Relaxed point defects in MgAsTl (P4/nmm)

Each is one defect in a periodic cell, named by the atoms that it adds and removes. Nearby atoms may have rearranged, and its site needn't be the most stable one. Unless it was free, the lattice is the bulk crystal's, which may come from another functional.

One Mg vacancy (As20Mg19Tl20), relaxed in r2SCAN:
59
Lattice="4.5884 9.1767 -7.29 4.5884 9.1767 7.29 9.1767 -4.5884 7.29" pbc="T T T"
As 5.595 10.309 -5.78
Tl 5.682 5.777 -2.701
Tl 5.679 10.327 -2.643
As 3.426 3.581 -1.51
As 8.026 8.06 -1.465
As 8.033 12.587 -1.465
Mg 8.006 5.726 -0.074
Mg 8.053 14.921 -0.074
Mg 5.665 3.374 -0.02
Mg 12.587 5.745 -0.04
Mg 3.451 5.767 0.04
Mg 5.747 8.04 0.011
Mg 10.313 8.041 -0.011
Mg 8.03 10.324 0
Mg 10.312 12.608 0.011
As 10.281 5.715 1.348
As 5.766 5.706 1.4
As 10.293 14.942 1.4
As 5.875 1.162 1.51
As 5.766 10.328 1.465
As 10.293 10.32 1.465
Tl 3.426 -0.879 2.516
Tl 3.456 3.173 2.516
Tl 8.026 7.973 2.643
Tl 8.033 12.675 2.643
Tl 8.055 3.361 2.664
Tl 12.592 3.522 2.664
Tl 12.576 7.976 2.701
Tl 12.554 12.566 2.701
Tl 5.792 1.143 4.647
Tl 10.404 1.173 4.626
Tl 5.789 5.694 4.589
Tl 10.244 5.71 4.626
Tl 14.964 10.26 4.589
Tl 14.861 14.976 4.589
Tl 6.003 10.339 4.774
Tl 10.056 10.309 4.774
As 8.045 7.89 5.78
As 12.571 12.601 5.816
As 8.059 -1.117 5.89
As 8.05 3.398 5.942
As 12.597 3.484 5.942
As 12.589 7.999 5.89
Mg 14.912 12.618 7.185
Mg 10.391 -1.217 7.31
Mg 8.02 5.704 7.33
Mg 14.923 8.018 7.279
Mg 5.806 8.097 7.27
Mg 10.256 8.1 7.31
Mg 12.649 10.314 7.25
Mg 8.039 1.124 7.364
Mg 10.324 3.441 7.395
Mg 12.609 5.759 7.364
As 14.955 10.345 8.638
As 10.341 1.1 8.765
As 10.307 5.783 8.765
Tl 12.682 3.493 9.991
Tl 12.66 8.083 9.991
As 12.665 3.458 13.106
